Relaxed structures: I4/mmm TiGa3(001) on P-4m2 CdZnTe2(100) [zincblende (110)]

6 cells of TiGa3(001) on 3 of CdZnTe2(100), with [100] along [011]; the film is strained by +3.7% and −3.1% in the plane and +0.4% along its normal. The learned potential PET-MAD placed the film on the substrate, for up to three pairs of terminations. DFT then relaxed up to 6 Å on each side of the interface, with the rest of the substrate held and the rest of the film rigid, and the same atoms of each slab alone.

The interface (15 Cd, 54 Ga, 30 Te, 18 Ti and 15 Zn atoms), relaxed in r2SCAN+rVV10:
132
Lattice="4.4305 6.3806 0 -8.861 6.3806 0 0 0 48" pbc="T T F"
Te -0.002 1.645 7.259
Te -4.432 8.025 7.259
Te -0.002 8.025 7.259
Zn -2.219 2.778 8.048
Zn -6.649 9.159 8.048
Zn -2.218 9.159 8.048
Cd 0.002 0.088 9.603
Cd -4.429 6.468 9.603
Cd 0.001 6.468 9.603
Te -2.216 4.718 9.772
Te 2.215 4.718 9.772
Te -2.216 11.098 9.772
Te 0 1.727 11.927
Zn -2.215 3.19 11.927
Zn 2.215 3.19 11.927
Te -4.431 8.108 11.927
Te 0 8.108 11.927
Zn -2.215 9.571 11.927
Cd 0 0 14.143
Te -2.215 4.653 14.143
Te 2.215 4.653 14.143
Cd -4.43 6.381 14.143
Cd 0 6.381 14.143
Te -2.215 11.034 14.143
Te 0 1.727 16.358
Zn -2.215 3.19 16.358
Zn 2.215 3.19 16.358
Te -4.431 8.108 16.358
Te 0 8.108 16.358
Zn -2.215 9.571 16.358
Cd 0 0 18.573
Te -2.215 4.653 18.573
Te 2.215 4.653 18.573
Cd -4.43 6.381 18.573
Cd 0 6.381 18.573
Te -2.215 11.034 18.573
Te 0 1.727 20.788
Zn -2.215 3.19 20.788
Zn 2.215 3.19 20.788
Te -4.431 8.108 20.788
Te 0 8.108 20.788
Zn -2.215 9.571 20.788
Cd -4.51 6.288 22.906
Cd 0.02 6.268 22.9
Te -2.25 4.65 23.001
Te 2.311 4.709 22.973
Cd 0.059 0.089 23.068
Te -2.284 10.957 23.053
Zn -2.297 9.213 25.049
Te 0.068 1.976 25.15
Te 0.036 8.01 25.093
Zn -2.279 3.201 25.241
Te -4.61 7.941 25.158
Zn 2.308 3.447 25.322
Te 2.853 5.168 27.393
Te -2.069 4.459 27.588
Cd -5.136 6.578 27.617
Cd 0.026 6.838 27.607
Cd -7.926 7.512 27.63
Te -2.566 9.521 27.759
Ga 1.94 3.496 29.548
Ga -3.182 2.453 29.636
Ga -6.124 4.719 29.824
Ti -4.337 10.543 29.762
Ti -0.645 3.095 29.907
Ti -3.534 5.191 29.931
Ti 1.631 6.211 29.899
Ga -3.945 7.864 29.855
Ti -1.317 8.382 29.91
Ga -0.258 0.451 29.995
Ga -0.932 5.744 30.041
Ti -6.508 7.3 29.999
Ga 3.068 5.166 32.025
Ga 0.154 7.351 32.043
Ga -5.424 8.937 32.048
Ga -2.832 9.464 32.017
Ga -1.714 1.48 32.078
Ga 0.865 2.026 32.07
Ga -4.67 3.62 32.055
Ga -2.102 4.115 32.064
Ga 0.521 4.637 32.075
Ga -7.619 5.734 32.092
Ga -5.026 6.276 32.083
Ga -2.462 6.813 32.115
Ti -0.243 0.413 34.245
Ti -3.196 2.537 34.229
Ti 1.974 3.611 34.241
Ti -6.146 4.67 34.231
Ti -0.977 5.736 34.238
Ga 1.607 6.263 34.236
Ti -3.935 7.862 34.235
Ga -1.348 8.396 34.25
Ga -4.303 10.518 34.246
Ga -0.611 3.075 34.264
Ga -3.562 5.196 34.273
Ga -6.519 7.334 34.258
Ga -1.717 1.482 36.422
Ga 0.868 2.014 36.422
Ga -4.671 3.609 36.422
Ga -2.085 4.141 36.422
Ga 0.498 4.672 36.422
Ga 3.084 5.204 36.422
Ga -7.625 5.736 36.422
Ga -5.039 6.268 36.422
Ga -2.456 6.799 36.422
Ga 0.13 7.331 36.422
Ga -5.409 8.926 36.422
Ga -2.824 9.458 36.422
Ti -0.615 3.07 38.525
Ti -3.569 5.197 38.525
Ti 1.6 6.261 38.525
Ti -6.523 7.324 38.525
Ti -1.354 8.387 38.525
Ti -4.307 10.514 38.525
Ga -0.243 0.413 38.635
Ga -3.197 2.54 38.635
Ga 1.972 3.604 38.635
Ga -6.15 4.667 38.635
Ga -0.981 5.731 38.635
Ga -3.935 7.858 38.635
Ga -1.717 1.48 40.804
Ga 0.863 2.017 40.764
Ga -4.671 3.607 40.804
Ga -2.09 4.144 40.764
Ga 0.498 4.671 40.804
Ga 3.079 5.207 40.764
Ga -7.625 5.734 40.804
Ga -5.044 6.27 40.764
Ga -2.455 6.798 40.804
Ga 0.125 7.334 40.764
Ga -5.409 8.925 40.804
Ga -2.829 9.461 40.764

The strained slab of I4/mmm TiGa3(001) alone (54 Ga and 18 Ti atoms), relaxed in r2SCAN+rVV10:
72
Lattice="4.4305 6.3806 0 -8.861 6.3806 0 0 0 25.6" pbc="T T F"
Ga -0.24 0.416 7.191
Ga -3.193 2.543 7.196
Ga 1.976 3.607 7.191
Ga -6.148 4.671 7.193
Ga -0.978 5.733 7.194
Ga -3.933 7.861 7.195
Ti -3.563 5.202 7.55
Ti -1.348 8.392 7.549
Ti -0.609 3.075 7.551
Ti 1.606 6.265 7.551
Ti -6.517 7.329 7.552
Ti -4.302 10.519 7.552
Ga -1.719 1.482 9.603
Ga 0.867 2.012 9.602
Ga -4.67 3.607 9.602
Ga -2.087 4.14 9.599
Ga 0.496 4.672 9.603
Ga 3.083 5.203 9.602
Ga -7.623 5.733 9.603
Ga -5.039 6.265 9.6
Ga -2.455 6.797 9.602
Ga 0.128 7.33 9.599
Ga -5.408 8.924 9.604
Ga -2.823 9.456 9.6
Ga -0.609 3.076 11.762
Ga -3.563 5.203 11.761
Ga 1.606 6.267 11.762
Ga -6.517 7.33 11.762
Ga -1.348 8.393 11.761
Ga -4.301 10.52 11.762
Ti -0.24 0.418 11.851
Ti -3.194 2.545 11.851
Ti 1.975 3.608 11.851
Ti -6.147 4.671 11.851
Ti -0.979 5.735 11.851
Ti -3.932 7.862 11.851
Ga -1.715 1.485 14.011
Ga 0.871 2.018 14.011
Ga -4.669 3.612 14.011
Ga -2.083 4.145 14.011
Ga 0.5 4.676 14.011
Ga 3.086 5.208 14.011
Ga -7.622 5.739 14.011
Ga -5.037 6.271 14.011
Ga -2.454 6.803 14.011
Ga 0.132 7.335 14.011
Ga -5.407 8.929 14.011
Ga -2.822 9.462 14.011
Ti -0.613 3.074 16.114
Ti -3.567 5.201 16.114
Ti 1.602 6.264 16.114
Ti -6.521 7.328 16.114
Ti -1.352 8.391 16.114
Ti -4.305 10.518 16.114
Ga -0.241 0.417 16.225
Ga -3.195 2.544 16.225
Ga 1.974 3.607 16.225
Ga -6.148 4.671 16.225
Ga -0.979 5.734 16.225
Ga -3.933 7.861 16.225
Ga -1.715 1.484 18.393
Ga 0.866 2.02 18.353
Ga -4.669 3.611 18.393
Ga -2.088 4.147 18.353
Ga 0.5 4.674 18.393
Ga 3.081 5.211 18.353
Ga -7.622 5.738 18.393
Ga -5.042 6.274 18.353
Ga -2.453 6.801 18.393
Ga 0.127 7.338 18.353
Ga -5.407 8.928 18.393
Ga -2.827 9.464 18.353

The interface (15 Cd, 54 Ga, 30 Te, 18 Ti and 15 Zn atoms), relaxed in r2SCAN+rVV10:
132
Lattice="4.4305 6.3806 0 -8.861 6.3806 0 0 0 48" pbc="T T F"
Te -2.219 4.465 7.364
Te 2.211 4.465 7.364
Te -2.219 10.846 7.364
Cd -4.434 5.92 8.083
Cd -0.004 5.92 8.083
Cd -4.434 12.3 8.083
Te -0.003 1.747 9.729
Zn -2.218 3.23 9.669
Zn 2.213 3.23 9.669
Te -4.434 8.128 9.729
Te -0.003 8.128 9.729
Zn -2.218 9.61 9.669
Cd 0 0 11.933
Te -2.215 4.653 11.933
Te 2.215 4.653 11.933
Cd -4.43 6.381 11.933
Cd 0 6.381 11.933
Te -2.215 11.034 11.933
Te 0 1.727 14.148
Zn -2.215 3.19 14.148
Zn 2.215 3.19 14.148
Te -4.431 8.108 14.148
Te 0 8.108 14.148
Zn -2.215 9.571 14.148
Cd 0 0 16.363
Te -2.215 4.653 16.363
Te 2.215 4.653 16.363
Cd -4.43 6.381 16.363
Cd 0 6.381 16.363
Te -2.215 11.034 16.363
Te 0 1.727 18.579
Zn -2.215 3.19 18.579
Zn 2.215 3.19 18.579
Te -4.431 8.108 18.579
Te 0 8.108 18.579
Zn -2.215 9.571 18.579
Cd 0 0 20.794
Te -2.215 4.653 20.794
Te 2.215 4.653 20.794
Cd -4.43 6.381 20.794
Cd 0 6.381 20.794
Te -2.215 11.034 20.794
Zn -2.217 3.091 22.939
Te 0.044 1.731 23.018
Te -4.487 8.125 22.957
Te -0.031 8.069 23.05
Zn -2.258 9.549 23.019
Zn 2.204 3.278 23.051
Cd -4.488 6.076 24.825
Te -2.187 4.61 25.098
Te 2.372 4.725 25.264
Cd 0.098 6.312 25.262
Te -2.333 10.941 25.294
Cd -8.733 6.559 25.367
Te -4.519 7.777 27.079
Te -0.07 2.188 27.418
Te -0.558 7.851 27.536
Zn -6.375 9.604 27.499
Zn -2.65 3.808 27.561
Zn -2.745 9.739 27.681
Ga -4.986 11.052 29.261
Ga -4.223 5.608 29.487
Ga 1.124 6.55 29.553
Ti -1.535 6.198 29.748
Ti -4.575 8.355 29.721
Ti -0.79 0.865 29.822
Ti -3.844 2.935 29.785
Ga -1.288 3.536 29.785
Ti 1.319 3.921 29.812
Ga -7.089 7.65 29.795
Ti -6.837 5.044 29.872
Ga -2.009 8.828 30.023
Ga -2.321 1.861 31.935
Ga -2.712 4.556 31.901
Ga -0.086 5.082 31.938
Ga 2.496 5.584 31.911
Ga -3.076 7.168 31.934
Ga -0.437 7.7 31.932
Ga -6.039 9.335 31.931
Ga 0.254 2.413 31.965
Ga -5.281 4.028 31.958
Ga -8.245 6.124 31.96
Ga -5.64 6.653 31.954
Ga -3.504 9.894 31.964
Ga -0.855 0.816 34.123
Ga -3.805 2.94 34.105
Ti -1.227 3.48 34.12
Ga 1.364 4.007 34.114
Ga -6.748 5.071 34.134
Ti -4.154 5.596 34.115
Ga -1.583 6.132 34.126
Ti 0.989 6.667 34.126
Ti -7.125 7.729 34.142
Ga -4.541 8.256 34.104
Ti -1.953 8.785 34.125
Ti -4.909 10.914 34.111
Ga -2.322 1.876 36.3
Ga 0.262 2.407 36.3
Ga -5.275 4.003 36.3
Ga -2.692 4.534 36.3
Ga -0.107 5.067 36.3
Ga 2.477 5.598 36.3
Ga -8.229 6.13 36.3
Ga -5.646 6.661 36.3
Ga -3.06 7.193 36.3
Ga -0.477 7.724 36.3
Ga -6.014 9.32 36.3
Ga -3.43 9.851 36.3
Ti -0.852 0.806 38.403
Ti -3.806 2.933 38.403
Ti 1.363 3.996 38.403
Ti -6.759 5.059 38.403
Ti -1.59 6.123 38.403
Ti -4.544 8.25 38.403
Ga -1.218 3.466 38.514
Ga -4.171 5.593 38.514
Ga 0.997 6.656 38.514
Ga -7.125 7.72 38.514
Ga -1.956 8.783 38.514
Ga -4.91 10.91 38.514
Ga -2.327 1.879 40.642
Ga -5.28 4.006 40.642
Ga -0.111 5.069 40.642
Ga -8.234 6.133 40.642
Ga -3.065 7.196 40.642
Ga -6.019 9.323 40.642
Ga 0.262 2.406 40.682
Ga -2.692 4.533 40.682
Ga 2.477 5.596 40.682
Ga -5.646 6.66 40.682
Ga -0.477 7.723 40.682
Ga -3.43 9.85 40.682

The interface (15 Cd, 54 Ga, 30 Te, 18 Ti and 15 Zn atoms), relaxed in r2SCAN+rVV10:
132
Lattice="4.4305 6.3806 0 -8.861 6.3806 0 0 0 48" pbc="T T F"
Te -0.002 1.645 7.124
Te -4.432 8.025 7.124
Te -0.002 8.025 7.124
Zn -2.219 2.778 7.913
Zn -6.649 9.159 7.913
Zn -2.218 9.159 7.913
Cd 0.002 0.088 9.468
Cd -4.429 6.468 9.468
Cd 0.001 6.468 9.468
Te -2.216 4.718 9.637
Te 2.215 4.718 9.637
Te -2.216 11.098 9.637
Te 0 1.727 11.793
Zn -2.215 3.19 11.793
Zn 2.215 3.19 11.793
Te -4.431 8.108 11.793
Te 0 8.108 11.793
Zn -2.215 9.571 11.793
Cd 0 0 14.008
Te -2.215 4.653 14.008
Te 2.215 4.653 14.008
Cd -4.43 6.381 14.008
Cd 0 6.381 14.008
Te -2.215 11.034 14.008
Te 0 1.727 16.223
Zn -2.215 3.19 16.223
Zn 2.215 3.19 16.223
Te -4.431 8.108 16.223
Te 0 8.108 16.223
Zn -2.215 9.571 16.223
Cd 0 0 18.438
Te -2.215 4.653 18.438
Te 2.215 4.653 18.438
Cd -4.43 6.381 18.438
Cd 0 6.381 18.438
Te -2.215 11.034 18.438
Te 0 1.727 20.654
Zn -2.215 3.19 20.654
Zn 2.215 3.19 20.654
Te -4.431 8.108 20.654
Te 0 8.108 20.654
Zn -2.215 9.571 20.654
Te 2.183 4.662 22.826
Te -2.204 11.127 22.788
Te -2.209 4.691 22.9
Cd -4.403 6.429 22.905
Cd 0.006 6.413 22.901
Cd 4.381 6.386 22.865
Zn 2.165 3.119 24.973
Te -4.358 8.255 25.035
Zn -2.18 9.725 25.008
Te -0.061 1.704 25.081
Zn -2.194 3.227 25.108
Te -0.016 8.212 25.103
Te 1.957 4.712 27.03
Te -6.487 5.06 27.006
Cd 4.261 6.353 27.305
Cd 0.193 7.103 27.623
Cd -4.802 7.263 27.594
Te -2.167 4.509 27.697
Ga -0.231 0.937 29.737
Ga 1.934 4.03 29.669
Ga -6.211 5.12 29.746
Ga -3.913 8.492 29.744
Ga -3.296 2.975 29.792
Ga -1.423 8.842 29.777
Ga -0.574 3.479 29.874
Ga -3.669 5.787 29.939
Ga -0.987 6.241 29.947
Ga 1.654 6.744 29.918
Ga -6.559 7.844 29.884
Ga -4.356 11.057 29.951
Ti -1.76 1.991 31.848
Ti -4.723 4.104 31.814
Ti 0.478 5.124 31.832
Ti -7.617 6.198 31.86
Ti -2.48 7.266 31.889
Ti -5.469 9.454 31.85
Ga -2.127 4.613 31.953
Ga 3.075 5.724 32.022
Ga -5.072 6.809 32.032
Ga 0.091 7.813 32.041
Ga -2.864 9.916 32.027
Ga 0.838 2.462 32.084
Ga -0.282 0.913 34.074
Ga -3.221 3.046 34.075
Ga -0.652 3.587 34.11
Ga 1.941 4.112 34.08
Ga -6.175 5.166 34.075
Ga -3.587 5.694 34.105
Ga -1.02 6.228 34.085
Ga 1.563 6.772 34.117
Ga -6.546 7.821 34.121
Ga -3.967 8.357 34.073
Ga -1.373 8.887 34.114
Ga -4.331 11.013 34.113
Ti 0.833 2.508 36.23
Ti -2.121 4.635 36.23
Ti 3.048 5.698 36.23
Ti -5.074 6.761 36.23
Ti 0.094 7.825 36.23
Ti -2.859 9.952 36.23
Ga -1.751 1.975 36.355
Ga -4.705 4.102 36.355
Ga 0.464 5.166 36.355
Ga -7.658 6.229 36.355
Ga -2.49 7.293 36.355
Ga -5.443 9.419 36.355
Ga -0.274 0.908 38.492
Ga -3.227 3.035 38.492
Ga -0.642 3.565 38.497
Ga 1.942 4.098 38.492
Ga -6.181 5.162 38.492
Ga -3.595 5.692 38.497
Ga -1.012 6.225 38.492
Ga 1.573 6.755 38.497
Ga -6.549 7.819 38.497
Ga -3.966 8.352 38.492
Ga -1.38 8.882 38.497
Ga -4.334 11.009 38.497
Ti -1.754 1.956 40.581
Ti -4.708 4.083 40.581
Ti 0.461 5.146 40.581
Ti -7.661 6.21 40.581
Ti -2.492 7.273 40.581
Ti -5.446 9.4 40.581
Ga 0.831 2.482 40.893
Ga -2.123 4.609 40.893
Ga 3.046 5.672 40.893
Ga -5.076 6.736 40.893
Ga 0.093 7.799 40.893
Ga -2.861 9.926 40.893

The strained slab of I4/mmm TiGa3(001) alone (54 Ga and 18 Ti atoms), relaxed in r2SCAN+rVV10:
72
Lattice="4.4305 6.3806 0 -8.861 6.3806 0 0 0 25.6" pbc="T T F"
Ga -0.267 0.983 7.248
Ga -3.22 3.11 7.248
Ga 1.949 4.173 7.248
Ga -6.174 5.236 7.248
Ga -1.005 6.3 7.249
Ga -3.959 8.427 7.247
Ga -0.636 3.642 7.26
Ga -3.589 5.768 7.26
Ga 1.579 6.831 7.261
Ga -6.543 7.894 7.26
Ga -1.374 8.958 7.26
Ga -4.328 11.087 7.26
Ti -1.744 2.046 9.41
Ga 0.84 2.578 9.427
Ti -4.698 4.173 9.41
Ga -2.114 4.705 9.427
Ti 0.471 5.236 9.41
Ga 3.055 5.768 9.428
Ti -7.652 6.3 9.411
Ga -5.067 6.832 9.427
Ti -2.483 7.363 9.41
Ga 0.101 7.895 9.428
Ti -5.436 9.49 9.41
Ga -2.852 10.022 9.427
Ga -0.268 0.982 11.576
Ga -3.221 3.109 11.575
Ga -0.637 3.64 11.599
Ga 1.948 4.172 11.576
Ga -6.175 5.236 11.576
Ga -3.591 5.767 11.598
Ga -1.006 6.299 11.576
Ga 1.578 6.831 11.599
Ga -6.544 7.894 11.599
Ga -3.96 8.426 11.575
Ga -1.376 8.958 11.599
Ga -4.329 11.084 11.599
Ti 0.839 2.578 13.729
Ti -2.114 4.705 13.729
Ti 3.055 5.768 13.729
Ti -5.068 6.832 13.729
Ti 0.101 7.895 13.729
Ti -2.853 10.022 13.729
Ga -1.745 2.046 13.855
Ga -4.698 4.172 13.855
Ga 0.471 5.236 13.855
Ga -7.652 6.299 13.855
Ga -2.483 7.363 13.855
Ga -5.437 9.49 13.855
Ga -0.267 0.978 15.992
Ga -3.221 3.105 15.992
Ga -0.635 3.635 15.997
Ga 1.948 4.168 15.992
Ga -6.174 5.232 15.992
Ga -3.589 5.762 15.997
Ga -1.005 6.295 15.992
Ga 1.58 6.825 15.997
Ga -6.543 7.889 15.997
Ga -3.959 8.422 15.992
Ga -1.374 8.952 15.997
Ga -4.327 11.079 15.997
Ti -1.748 2.026 18.081
Ti -4.701 4.153 18.081
Ti 0.468 5.216 18.081
Ti -7.655 6.28 18.081
Ti -2.486 7.343 18.081
Ti -5.44 9.47 18.081
Ga 0.838 2.552 18.392
Ga -2.116 4.679 18.392
Ga 3.053 5.742 18.392
Ga -5.07 6.806 18.392
Ga 0.099 7.869 18.392
Ga -2.855 9.996 18.392
